Relaxed point defects in Zn3InGaO6 (R3m)

Each is one defect in a periodic cell, named by the atoms that it adds and removes. Nearby atoms may have rearranged, and its site needn't be the most stable one. Unless it was free, the lattice is the bulk crystal's, which may come from another functional.

One O vacancy (Ga9In9O53Zn27, charge +2), loosely relaxed in r2SCAN:
98
Lattice="-4.932 -8.5425 0 4.932 -8.5425 0 1.644 -4.7458 13.7976" pbc="T T T"
Zn 3.284 -11.39 0.003
Zn 1.646 -8.55 0.003
Zn 4.922 -8.549 0.005
O 0.031 -15.201 0.615
O 1.668 -12.367 0.617
O -3.285 -9.459 0.614
O -0.009 -9.461 0.616
O 3.284 -9.496 0.625
O 1.613 -6.657 0.614
O -1.645 -6.646 0.627
O -0.028 -3.821 0.614
O -1.644 -14.11 2.39
O -3.18 -11.457 2.387
O -0.111 -11.459 2.397
O 0.002 -17.085 2.583
Ga -0.002 -15.172 2.574
O 1.64 -14.241 2.591
Ga 1.63 -12.352 2.575
O 3.287 -11.4 2.584
Ga -3.276 -9.503 2.571
Ga -0.018 -9.504 2.574
Ga 3.283 -9.493 2.598
O -1.648 -8.547 2.592
O 1.633 -8.54 2.585
Ga -1.646 -6.646 2.586
Ga 1.643 -6.627 2.574
O 0 -5.697 2.589
Ga 0.014 -3.809 2.573
Ga -1.648 -12.34 2.952
O -0.048 -15.162 4.518
O 1.599 -12.317 4.518
O -3.292 -9.545 4.516
O -0.005 -9.545 4.517
O 1.692 -6.614 4.517
O 0.047 -3.768 4.517
O 3.284 -9.491 4.551
O -1.641 -6.641 4.552
O -1.647 -12.338 4.775
Zn 0.001 -17.082 5.138
Zn 1.635 -14.237 5.142
Zn 3.287 -11.394 5.137
Zn -1.649 -8.549 5.14
Zn 1.634 -8.537 5.134
Zn 0.012 -5.687 5.146
Zn -1.642 -14.307 5.297
Zn -3.35 -11.351 5.298
Zn 0.063 -11.356 5.288
O 0.01 -17.081 7.102
O 1.64 -14.243 7.106
O 3.291 -11.398 7.101
O -1.646 -8.547 7.103
O 1.642 -8.538 7.099
O 0.01 -5.692 7.11
O -1.643 -14.251 7.217
O -3.297 -11.384 7.217
O 0.013 -11.385 7.205
Zn 3.293 -15.187 7.71
Zn 1.664 -12.356 7.738
Zn 0.001 -9.468 7.736
Zn 3.293 -9.491 7.705
Zn 1.644 -18.01 7.752
Zn 0.02 -15.202 7.754
Zn 4.911 -12.351 7.756
Zn -1.638 -12.338 7.762
Zn 1.625 -6.66 7.757
O 1.637 -18.021 9.708
O 0.008 -15.2 9.709
O 3.283 -15.19 9.683
O -1.642 -12.339 9.711
O 1.653 -12.343 9.689
O 4.928 -12.333 9.713
O 0.004 -9.484 9.687
O 3.299 -9.487 9.677
O 1.648 -6.651 9.714
In 1.654 -19.932 10.747
In 3.299 -17.088 10.746
In 1.647 -14.229 10.747
In 0.008 -11.39 10.747
In 3.282 -11.388 10.746
In 1.648 -8.551 10.747
In -0.001 -17.086 10.755
In -1.634 -14.232 10.75
In 4.932 -14.238 10.765
O 0.009 -13.291 11.847
O -1.639 -10.436 11.845
O 1.654 -10.437 11.845
O 1.637 -16.144 11.887
O 3.292 -13.29 11.865
O 4.935 -10.418 11.885
O 0.003 -7.593 11.864
O 3.311 -7.606 11.891
O 1.648 -4.746 11.866
Zn 1.939 -15.97 13.738
Zn 4.933 -10.781 13.734
Zn 2.999 -7.43 13.742
Zn -0.004 -13.261 13.777
Zn -1.619 -10.463 13.777
Zn 1.616 -10.46 13.779

One O vacancy (Ga9In9O53Zn27, charge +1, atomic moments summing to 0.5 μB), loosely relaxed in r2SCAN:
98
Lattice="-4.932 -8.5425 0 4.932 -8.5425 0 1.644 -4.7458 13.7976" pbc="T T T"
Zn 0.013 -11.388 0.014
Zn 3.292 -5.715 0.014
Zn 1.629 -2.836 0.013
O 0.002 -15.189 0.61
O 1.644 -12.343 0.608
O -3.291 -9.489 0.608
O 0 -9.496 0.606
O 3.285 -9.494 0.62
O -1.641 -6.646 0.614
O 1.647 -6.645 0.605
O 0 -3.794 0.605
O -1.646 -14.132 2.431
O -0.099 -11.451 2.436
O -3.195 -11.449 2.429
O 0.002 -17.085 2.589
Ga -0.002 -15.178 2.558
O 1.642 -14.241 2.592
Ga 1.631 -12.349 2.556
O 3.285 -11.401 2.59
Ga -3.28 -9.501 2.555
Ga -0.014 -9.502 2.555
Ga 3.284 -9.494 2.574
O -1.647 -8.545 2.592
O 1.633 -8.541 2.592
Ga -1.646 -6.647 2.569
Ga 1.641 -6.635 2.556
O -0.002 -5.698 2.591
Ga 0.007 -3.806 2.554
Ga -1.648 -12.344 2.92
O -0.046 -15.166 4.517
O 1.598 -12.319 4.515
O -3.295 -9.544 4.515
O -0.009 -9.544 4.514
O 3.281 -9.492 4.54
O -1.644 -6.643 4.545
O 1.686 -6.617 4.515
O 0.041 -3.771 4.514
O -1.645 -12.342 4.759
Zn -0.003 -17.085 5.128
Zn 1.631 -14.236 5.131
Zn 3.283 -11.395 5.123
Zn -1.652 -8.552 5.128
Zn 1.63 -8.539 5.121
Zn 0.009 -5.688 5.133
Zn -1.643 -14.304 5.284
Zn -3.343 -11.36 5.282
Zn 0.056 -11.36 5.28
O 0.009 -17.082 7.096
O 1.64 -14.241 7.1
O 3.29 -11.398 7.094
O -1.645 -8.548 7.096
O 1.642 -8.542 7.091
O 0.011 -5.693 7.101
O -1.639 -14.248 7.208
O -3.294 -11.384 7.206
O 0.014 -11.384 7.204
Zn 3.293 -15.188 7.706
Zn 1.665 -12.355 7.746
Zn 4.914 -12.35 7.749
Zn 0 -9.467 7.743
Zn 3.292 -9.493 7.711
Zn 1.63 -6.661 7.748
Zn 1.644 -18.011 7.755
Zn 0.021 -15.202 7.758
Zn -1.638 -12.338 7.769
O 1.642 -18.022 9.706
O 0.007 -15.196 9.708
O 3.288 -15.187 9.672
O -1.644 -12.338 9.715
O 1.655 -12.344 9.694
O 4.93 -12.335 9.7
O 0.002 -9.48 9.692
O 3.297 -9.487 9.678
O 1.646 -6.649 9.7
In 1.647 -19.927 10.769
In 0.005 -17.086 10.786
In 3.292 -17.079 10.768
In -1.638 -14.237 10.771
In 1.652 -14.24 10.77
In 4.933 -14.237 10.763
In 0.008 -11.388 10.757
In 3.292 -11.387 10.767
In 1.65 -8.543 10.766
O 0.01 -13.285 11.849
O -1.634 -10.437 11.849
O 1.652 -10.438 11.847
O 1.651 -16.136 11.879
O 3.296 -13.289 11.853
O 4.935 -10.434 11.878
O 0.005 -7.588 11.853
O 3.298 -7.598 11.877
O 1.646 -4.745 11.855
Zn 4.928 -16.135 13.793
Zn -0.001 -13.286 13.786
Zn 3.289 -13.294 13.793
Zn 6.568 -13.293 13.795
Zn -1.636 -10.45 13.788
Zn 1.64 -10.444 13.789

One Zn vacancy (Ga9In9O54Zn26, charge -2), loosely relaxed in r2SCAN:
98
Lattice="-4.932 -8.5425 0 4.932 -8.5425 0 1.644 -4.7458 13.7976" pbc="T T T"
Zn -1.642 -14.236 0.024
Zn 1.633 -14.236 0.043
Zn -3.28 -11.397 0.023
Zn -0.009 -11.393 0
Zn 3.279 -11.391 0.038
Zn 1.64 -8.551 0.038
Zn -1.651 -8.55 0.043
Zn -0.005 -5.7 0.001
Zn -0.002 -17.089 0.09
O -0.006 -15.173 0.626
O -1.631 -12.335 0.616
O 1.622 -12.327 0.612
O -3.278 -9.509 0.626
O -0.004 -9.512 0.612
O 3.272 -9.502 0.623
O -1.637 -6.637 0.592
O 1.632 -6.638 0.584
O 0 -3.811 0.583
O -0.003 -17.091 2.517
O -1.675 -14.237 2.529
O 1.665 -14.234 2.523
O -3.303 -11.422 2.53
O 3.294 -11.42 2.519
O -1.634 -8.52 2.523
O 1.623 -8.521 2.52
Ga -0.006 -15.198 2.646
Ga -1.654 -12.346 2.604
Ga 1.643 -12.342 2.603
O -0.006 -11.388 2.611
Ga -3.298 -9.496 2.647
Ga -0.005 -9.482 2.603
Ga 3.29 -9.492 2.644
Ga -1.645 -6.64 2.576
Ga 1.638 -6.641 2.572
O -0.003 -5.698 2.568
Ga -0.003 -3.805 2.57
O 0.003 -15.028 4.506
O -3.143 -9.576 4.506
O 3.153 -9.57 4.504
O 1.634 -6.639 4.549
O -0.002 -3.808 4.548
O -1.66 -12.353 4.563
O 1.661 -12.345 4.563
O 0.004 -9.469 4.562
O -1.635 -6.636 4.55
Zn -0.005 -11.387 5.131
Zn -1.625 -14.276 5.166
Zn 1.626 -14.268 5.166
Zn -3.307 -11.363 5.163
Zn 3.311 -11.355 5.165
Zn -1.68 -8.539 5.163
Zn 1.687 -8.538 5.164
Zn 0.002 -5.692 5.16
O -1.648 -14.228 7.147
O 1.663 -14.227 7.146
O -3.278 -11.407 7.145
O 0.005 -11.391 7.123
O 3.296 -11.405 7.146
O -1.623 -8.537 7.145
O 1.639 -8.535 7.145
O 0.009 -5.694 7.138
O 0.012 -17.084 7.351
Zn 1.625 -18.021 7.683
Zn 0.008 -15.219 7.684
Zn 3.293 -15.189 7.732
Zn -1.636 -12.339 7.732
Zn 1.651 -12.336 7.721
Zn 4.942 -12.335 7.737
Zn 0.009 -9.493 7.72
Zn 3.328 -9.474 7.673
Zn 1.657 -6.646 7.738
O 1.679 -18.065 9.7
O 3.3 -15.184 9.701
O -0.003 -15.149 9.7
O 4.939 -12.352 9.708
O -1.644 -12.345 9.705
O 1.642 -12.343 9.692
O 0.001 -9.5 9.691
O 3.263 -9.515 9.691
O 1.643 -6.64 9.708
In 0.005 -17.087 10.688
In 1.652 -19.936 10.793
In 3.29 -17.095 10.77
In -1.636 -14.239 10.794
In 1.641 -14.241 10.771
In 4.939 -14.242 10.799
In 0 -11.396 10.777
In 3.289 -11.39 10.77
In 1.652 -8.551 10.768
O 1.643 -16.144 11.838
O 1.641 -10.449 11.847
O 4.934 -10.432 11.85
O 0.01 -13.283 11.874
O 3.287 -13.291 11.861
O -1.63 -10.444 11.873
O 0.005 -7.606 11.862
O 3.303 -7.607 11.85
O 1.651 -4.749 11.893

One Zn vacancy (Ga9In9O54Zn26, charge -1, atomic moments summing to 0.9 μB), loosely relaxed in r2SCAN:
98
Lattice="-4.932 -8.5425 0 4.932 -8.5425 0 1.644 -4.7458 13.7976" pbc="T T T"
Zn -1.641 -14.241 0.024
Zn 1.632 -14.24 0.032
Zn -3.285 -11.394 0.022
Zn 3.28 -11.391 0.031
Zn 1.642 -8.552 0.03
Zn -1.653 -8.55 0.032
Zn 4.929 -8.546 0.07
O -0.005 -15.18 0.634
O -1.631 -12.335 0.614
O 1.623 -12.331 0.612
O -3.284 -9.503 0.632
O -0.004 -9.51 0.612
O 3.277 -9.499 0.63
O -1.638 -6.638 0.594
O 1.633 -6.641 0.593
O -0.002 -3.811 0.591
O -1.668 -14.238 2.549
O 1.659 -14.235 2.544
O -3.301 -11.416 2.546
O 3.292 -11.416 2.543
O -1.637 -8.524 2.54
O 1.627 -8.526 2.542
O -0.005 -17.091 2.56
Ga -0.004 -15.199 2.639
Ga -1.652 -12.344 2.592
Ga 1.643 -12.342 2.589
O -0.004 -11.388 2.627
Ga -3.298 -9.494 2.639
Ga -0.005 -9.482 2.589
Ga 3.289 -9.493 2.633
Ga -1.646 -6.641 2.573
Ga 1.638 -6.642 2.57
O -0.003 -5.698 2.585
Ga -0.003 -3.804 2.568
O 0.001 -15.031 4.527
O -3.147 -9.574 4.523
O 3.154 -9.57 4.525
O -1.659 -12.353 4.566
O 1.661 -12.347 4.57
O 0.005 -9.467 4.566
O -1.639 -6.638 4.555
O 1.638 -6.64 4.556
O -0.002 -3.803 4.554
Zn -0.007 -11.386 5.126
Zn -1.637 -14.264 5.162
Zn 1.633 -14.264 5.166
Zn -3.305 -11.373 5.159
Zn 3.309 -11.37 5.161
Zn -1.672 -8.536 5.161
Zn 1.672 -8.532 5.16
Zn 0 -5.693 5.155
O -1.644 -14.234 7.142
O 1.659 -14.234 7.143
O -3.279 -11.401 7.14
O 0.008 -11.392 7.115
O 3.3 -11.398 7.14
O -1.626 -8.537 7.139
O 1.644 -8.535 7.139
O 0.008 -5.694 7.133
O 0.011 -17.086 7.326
Zn 1.644 -18.03 7.694
Zn 0.005 -15.201 7.699
Zn 3.297 -15.187 7.733
Zn -1.634 -12.339 7.729
Zn 1.651 -12.335 7.721
Zn 4.943 -12.339 7.737
Zn 0.009 -9.497 7.719
Zn 3.306 -9.482 7.692
Zn 1.653 -6.642 7.738
O 1.666 -18.054 9.685
O -0.003 -15.17 9.691
O 3.299 -15.186 9.696
O 4.939 -12.35 9.702
O -1.642 -12.344 9.696
O 1.644 -12.342 9.687
O 0.002 -9.5 9.684
O 3.278 -9.502 9.683
O 1.644 -6.642 9.701
In 0.008 -17.093 10.727
In 1.651 -19.937 10.784
In 3.296 -17.093 10.764
In -1.643 -14.238 10.785
In 1.648 -14.239 10.764
In 4.94 -14.242 10.795
In 0.001 -11.393 10.771
In 3.293 -11.393 10.767
In 1.645 -8.547 10.765
O 1.647 -16.142 11.835
O 1.649 -10.445 11.84
O 0.009 -13.29 11.861
O 3.288 -13.291 11.859
O -1.636 -10.442 11.863
O 4.936 -10.438 11.853
O 0.003 -7.603 11.86
O 3.301 -7.605 11.85
O 1.651 -4.746 11.884
Zn 1.638 -16.138 13.79
Zn 1.641 -10.445 13.792

One Ga vacancy (Ga8In9O54Zn27, charge -3), loosely relaxed in r2SCAN:
98
Lattice="-4.932 -8.5425 0 4.932 -8.5425 0 1.644 -4.7458 13.7976" pbc="T T T"
Zn 3.279 -11.397 0.01
Zn 1.632 -8.547 0.009
Zn -1.644 -14.24 0.125
Zn -3.282 -11.391 0.131
Zn -0.022 -11.397 0.158
O 0.035 -15.211 0.59
O 1.666 -12.367 0.601
O -0.017 -9.452 0.601
O 3.29 -9.489 0.592
O -3.29 -9.449 0.589
O 1.604 -6.66 0.596
O -1.648 -6.642 0.606
O -0.032 -3.819 0.596
O -0.007 -17.089 2.586
Ga -0.027 -15.172 2.576
O -1.646 -14.315 2.567
O 1.644 -14.24 2.599
Ga 1.614 -12.328 2.588
O -3.354 -11.35 2.569
O 3.285 -11.388 2.584
O 0.064 -11.35 2.59
Ga -3.288 -9.519 2.576
Ga -0.009 -9.518 2.587
Ga 3.286 -9.491 2.573
O -1.648 -8.535 2.598
O 1.643 -8.545 2.585
Ga -1.652 -6.644 2.58
Ga 1.669 -6.626 2.581
O -0.01 -5.699 2.611
Ga 0.03 -3.782 2.582
O 0.022 -15.209 4.574
O 1.675 -12.353 4.588
O -3.295 -9.467 4.574
O 0.001 -9.454 4.587
O 3.285 -9.491 4.561
O 1.625 -6.663 4.582
O -1.654 -6.648 4.573
O -0.025 -3.8 4.582
Zn -0.013 -11.394 5.032
Zn -1.637 -14.236 5.056
Zn -3.277 -11.39 5.057
Zn -0.003 -5.693 5.132
Zn -0.003 -17.089 5.165
Zn 1.631 -14.241 5.163
O -1.645 -12.345 5.207
Zn 3.289 -11.38 5.166
Zn -1.656 -8.549 5.162
Zn 1.65 -8.544 5.168
O 0.001 -17.086 7.135
O 1.642 -14.243 7.148
O 3.292 -11.364 7.145
O 0.08 -11.338 7.131
O 1.671 -8.55 7.147
O -1.653 -8.536 7.147
O -0.002 -5.696 7.111
O -1.617 -14.332 7.155
O -3.359 -11.321 7.154
Zn -1.641 -12.336 7.457
Zn 3.296 -15.178 7.712
Zn 1.648 -12.328 7.705
Zn 4.94 -12.333 7.697
Zn 0.008 -9.484 7.705
Zn 1.655 -6.638 7.699
Zn 1.623 -18.019 7.791
Zn 0.005 -15.214 7.793
Zn 3.318 -9.477 7.799
O -1.646 -12.339 9.583
O 3.302 -15.181 9.661
O 1.659 -12.352 9.678
O 4.913 -12.373 9.654
O -0.003 -9.47 9.676
O 1.608 -6.648 9.657
O 1.602 -17.99 9.757
O 0.019 -15.248 9.76
O 3.324 -9.472 9.762
In 1.642 -19.938 10.694
In -1.648 -14.235 10.693
In -0.012 -11.394 10.695
In 3.284 -17.077 10.766
In 1.655 -14.251 10.767
In 4.928 -14.241 10.761
In 3.301 -11.397 10.765
In 1.646 -8.536 10.766
In 0.007 -17.09 11.155
O -0.008 -13.266 11.812
O 3.292 -13.294 11.847
O -1.63 -10.465 11.814
O 1.623 -10.458 11.828
O 0.001 -7.591 11.847
O 1.655 -4.743 11.801
O 1.776 -16.063 11.896
O 4.949 -10.595 11.863
O 3.17 -7.506 11.863
O -0.007 -17.093 13.677
Zn -0.008 -13.283 13.775
Zn -1.647 -10.446 13.775
Zn 1.637 -10.443 13.788
Zn 1.647 -4.745 13.762

One Ga vacancy (Ga8In9O54Zn27, charge -2, atomic moments summing to 0.9 μB), loosely relaxed in r2SCAN:
98
Lattice="-4.932 -8.5425 0 4.932 -8.5425 0 1.644 -4.7458 13.7976" pbc="T T T"
Zn 3.276 -11.396 0.012
Zn 1.631 -8.55 0.011
Zn -1.647 -14.245 0.119
Zn -3.291 -11.393 0.126
Zn -0.025 -11.401 0.148
O 0.027 -15.205 0.591
O 1.652 -12.36 0.608
O -3.29 -9.459 0.592
O -0.017 -9.469 0.609
O 3.288 -9.489 0.597
O 1.611 -6.658 0.599
O -1.646 -6.643 0.606
O -0.03 -3.816 0.599
O -0.005 -17.088 2.589
Ga -0.024 -15.174 2.573
O -1.644 -14.306 2.572
O 1.644 -14.242 2.6
Ga 1.619 -12.334 2.591
O -3.347 -11.356 2.572
O 0.052 -11.359 2.614
O 3.284 -11.391 2.589
Ga -3.288 -9.52 2.574
Ga -0.013 -9.514 2.59
Ga 3.286 -9.491 2.574
O -1.65 -8.537 2.601
O 1.639 -8.545 2.589
Ga -1.649 -6.644 2.58
Ga 1.666 -6.626 2.581
O -0.008 -5.698 2.614
Ga 0.028 -3.784 2.582
O 0.018 -15.206 4.572
O 1.668 -12.353 4.59
O -3.294 -9.475 4.573
O -0.002 -9.462 4.589
O 3.284 -9.491 4.56
O 1.631 -6.656 4.581
O -1.654 -6.648 4.574
O -0.018 -3.798 4.583
Zn -1.633 -14.246 5.048
Zn -0.006 -11.393 5.021
Zn -3.283 -11.387 5.051
Zn -0.007 -5.694 5.131
Zn -0.005 -17.091 5.159
Zn 1.635 -14.245 5.163
O -1.646 -12.349 5.203
Zn 3.29 -11.379 5.163
Zn -1.658 -8.546 5.162
Zn 1.651 -8.543 5.163
O 0.001 -17.085 7.131
O -1.618 -14.319 7.132
O 1.643 -14.242 7.146
O 3.294 -11.367 7.142
O -3.349 -11.329 7.134
O 0.077 -11.339 7.104
O -1.653 -8.538 7.145
O 1.67 -8.546 7.143
O 0.001 -5.694 7.113
Zn -1.634 -12.33 7.487
Zn 3.296 -15.18 7.718
Zn 1.65 -12.328 7.706
Zn 4.938 -12.334 7.7
Zn 0.009 -9.48 7.707
Zn 1.653 -6.638 7.7
Zn 1.625 -18.017 7.781
Zn 0.009 -15.213 7.781
Zn 3.315 -9.479 7.793
O -1.643 -12.339 9.575
O 1.604 -17.997 9.748
O 0.014 -15.239 9.746
O 3.3 -15.179 9.669
O 1.657 -12.351 9.675
O 4.919 -12.362 9.657
O -0.003 -9.471 9.676
O 1.621 -6.644 9.656
O 3.325 -9.472 9.757
In 1.646 -19.94 10.704
In -1.648 -14.234 10.705
In -0.008 -11.393 10.7
In 3.285 -17.074 10.768
In 1.653 -14.249 10.768
In 4.933 -14.24 10.761
In 3.299 -11.396 10.765
In 1.646 -8.532 10.766
In 0.003 -17.085 11.105
O -0.008 -13.266 11.816
O 3.292 -13.293 11.848
O -1.63 -10.462 11.816
O 1.628 -10.453 11.829
O 0.001 -7.591 11.849
O 1.658 -4.74 11.806
O 1.755 -16.074 11.9
O 4.948 -10.574 11.872
O 3.183 -7.515 11.873
O -0.013 -17.096 13.718
Zn -0.008 -13.284 13.778
Zn -1.645 -10.447 13.778
Zn 1.637 -10.443 13.786
Zn 1.646 -4.747 13.767

One In vacancy (Ga9In8O54Zn27, charge -3), loosely relaxed in r2SCAN:
98
Lattice="-4.932 -8.5425 0 4.932 -8.5425 0 1.644 -4.7458 13.7976" pbc="T T T"
Zn -1.648 -8.541 -0.001
Zn -0.006 -5.697 -0.001
O -1.647 -12.339 0.64
O 1.659 -12.345 0.65
O 3.287 -9.491 0.621
O 0.009 -15.198 0.656
O -3.293 -9.474 0.658
O -0.001 -9.469 0.652
O 1.626 -6.655 0.653
O -1.651 -6.643 0.663
O -0.017 -3.803 0.653
O -0.015 -17.087 2.627
Ga -0.008 -15.187 2.579
O -1.653 -14.235 2.608
O 1.635 -14.234 2.629
Ga -1.649 -12.335 2.571
Ga 1.637 -12.333 2.574
O -3.295 -11.387 2.609
O -0.007 -11.387 2.593
O 3.279 -11.382 2.622
Ga -3.298 -9.486 2.581
Ga -0.005 -9.489 2.577
Ga 3.281 -9.491 2.563
O -1.651 -8.54 2.632
O 1.642 -8.547 2.623
Ga -1.653 -6.64 2.592
Ga 1.637 -6.647 2.575
O -0.008 -5.693 2.627
Ga -0.01 -3.792 2.575
O -0.009 -15.184 4.548
O -1.643 -12.332 4.539
O 1.629 -12.331 4.544
O -3.295 -9.491 4.55
O -0.005 -9.502 4.546
O 3.28 -9.491 4.547
O 1.641 -6.644 4.543
O -0.004 -3.791 4.542
O -1.65 -6.641 4.555
Zn 3.278 -11.387 5.15
Zn -0.002 -5.69 5.146
Zn -0.012 -17.084 5.151
Zn -1.651 -14.23 5.152
Zn 1.636 -14.229 5.152
Zn -3.29 -11.389 5.153
Zn -0.006 -11.39 5.179
Zn -1.645 -8.544 5.154
Zn 1.636 -8.545 5.151
O 0.002 -17.082 7.093
O -1.652 -14.222 7.088
O 1.661 -14.224 7.088
O -3.281 -11.402 7.089
O 0.004 -11.387 7.128
O 3.291 -11.405 7.087
O -1.628 -8.536 7.089
O 1.633 -8.538 7.088
O 0.007 -5.696 7.085
Zn 3.293 -15.185 7.721
Zn 4.938 -12.339 7.721
Zn 1.652 -6.646 7.723
Zn 1.636 -18.025 7.758
Zn 0.005 -15.193 7.753
Zn -1.646 -12.337 7.784
Zn 1.656 -12.339 7.781
Zn 0.001 -9.481 7.783
Zn 3.299 -9.489 7.758
O 1.87 -18.167 9.603
O 3.311 -15.172 9.638
O 0.001 -14.923 9.599
O 4.93 -12.369 9.637
O 3.068 -9.622 9.604
O 1.622 -6.634 9.639
O -1.651 -12.34 9.707
O 1.651 -12.342 9.705
O -0.002 -9.486 9.706
In 1.61 -19.886 10.76
In 3.23 -17.08 10.76
In -1.612 -14.29 10.757
In 1.616 -14.289 10.757
In 4.934 -14.239 10.755
In 0.003 -11.392 10.762
In 3.321 -11.341 10.76
In 1.706 -8.544 10.76
O 3.286 -13.287 11.827
O 0.006 -7.599 11.828
O 1.652 -4.747 11.828
O 1.874 -16.002 11.929
O 0.003 -13.261 11.893
O 4.934 -10.71 11.932
O -1.62 -10.454 11.89
O 1.624 -10.457 11.894
O 3.059 -7.459 11.931
Zn 3.282 -13.287 13.737
Zn 0 -7.598 13.737
Zn 1.648 -4.745 13.737
Zn 3.283 -18.984 13.794
Zn 1.635 -16.137 13.764
Zn 4.927 -10.434 13.766
Zn 3.294 -7.598 13.765

One In vacancy (Ga9In8O54Zn27, charge -2, atomic moments summing to 0.9 μB), loosely relaxed in r2SCAN:
98
Lattice="-4.932 -8.5425 0 4.932 -8.5425 0 1.644 -4.7458 13.7976" pbc="T T T"
Zn 1.637 -14.237 0.002
Zn -1.649 -8.543 0.001
Zn -0.006 -5.695 0.001
O 0.004 -15.196 0.646
O -1.646 -12.338 0.639
O 1.654 -12.34 0.642
O -3.294 -9.475 0.647
O 0 -9.476 0.644
O 3.287 -9.49 0.617
O 1.629 -6.652 0.645
O -1.65 -6.644 0.649
O -0.019 -3.802 0.645
O -0.011 -17.085 2.619
Ga -0.006 -15.185 2.578
O -1.651 -14.234 2.603
O 1.639 -14.233 2.62
Ga -1.648 -12.334 2.581
Ga 1.639 -12.333 2.578
O -3.293 -11.387 2.602
O -0.005 -11.387 2.591
O 3.282 -11.384 2.613
Ga -3.295 -9.486 2.579
Ga -0.003 -9.49 2.581
Ga 3.283 -9.491 2.567
O -1.647 -8.539 2.622
O 1.643 -8.545 2.613
Ga -1.649 -6.64 2.587
Ga 1.639 -6.645 2.58
O -0.005 -5.694 2.619
Ga -0.007 -3.793 2.577
O -0.006 -15.182 4.55
O -1.643 -12.333 4.547
O 3.28 -9.491 4.549
O 1.642 -6.644 4.549
O -0.004 -3.791 4.546
O 1.633 -12.332 4.551
O -3.293 -9.489 4.551
O -0.003 -9.501 4.552
O -1.648 -6.641 4.555
Zn -0.01 -17.083 5.14
Zn 1.64 -14.232 5.149
Zn 3.281 -11.387 5.148
Zn -0.002 -5.69 5.147
Zn -1.649 -14.231 5.153
Zn -3.29 -11.387 5.152
Zn -0.004 -11.39 5.178
Zn -1.644 -8.542 5.152
Zn 1.637 -8.543 5.153
O -0.002 -17.085 7.096
O -1.645 -14.225 7.097
O 1.657 -14.227 7.097
O -3.281 -11.4 7.096
O 0.006 -11.387 7.135
O 3.289 -11.396 7.099
O -1.627 -8.537 7.097
O 1.64 -8.542 7.102
O 0.006 -5.694 7.096
Zn 1.643 -18.027 7.749
Zn 0.008 -15.195 7.74
Zn 3.295 -15.186 7.719
Zn 4.94 -12.338 7.719
Zn 3.302 -9.487 7.742
Zn 1.653 -6.642 7.719
Zn -1.645 -12.336 7.774
Zn 1.654 -12.341 7.763
Zn 0.002 -9.482 7.773
O 1.844 -18.152 9.608
O 3.303 -15.173 9.647
O 0.007 -14.938 9.6
O 4.919 -12.366 9.646
O 3.089 -9.615 9.608
O 1.624 -6.64 9.646
O -1.65 -12.349 9.707
O 1.649 -12.334 9.699
O 0.013 -9.488 9.707
In 3.23 -17.088 10.749
In 4.935 -14.242 10.745
In 1.609 -19.881 10.753
In -1.617 -14.293 10.766
In 1.625 -14.279 10.755
In -0.011 -11.391 10.766
In 3.317 -11.36 10.772
In 1.695 -8.536 10.78
O 3.284 -13.297 11.835
O -0.015 -7.598 11.828
O 1.643 -4.742 11.824
O 1.85 -16.009 11.927
O 0.011 -13.267 11.881
O 4.925 -10.695 11.928
O -1.627 -10.451 11.885
O 1.627 -10.461 11.88
O 3.074 -7.47 11.923
Zn 1.646 -4.745 13.746
Zn 1.631 -16.139 13.783
Zn 3.283 -13.285 13.759
Zn 4.925 -10.432 13.779
Zn -0.001 -7.597 13.751
Zn 3.29 -7.598 13.773
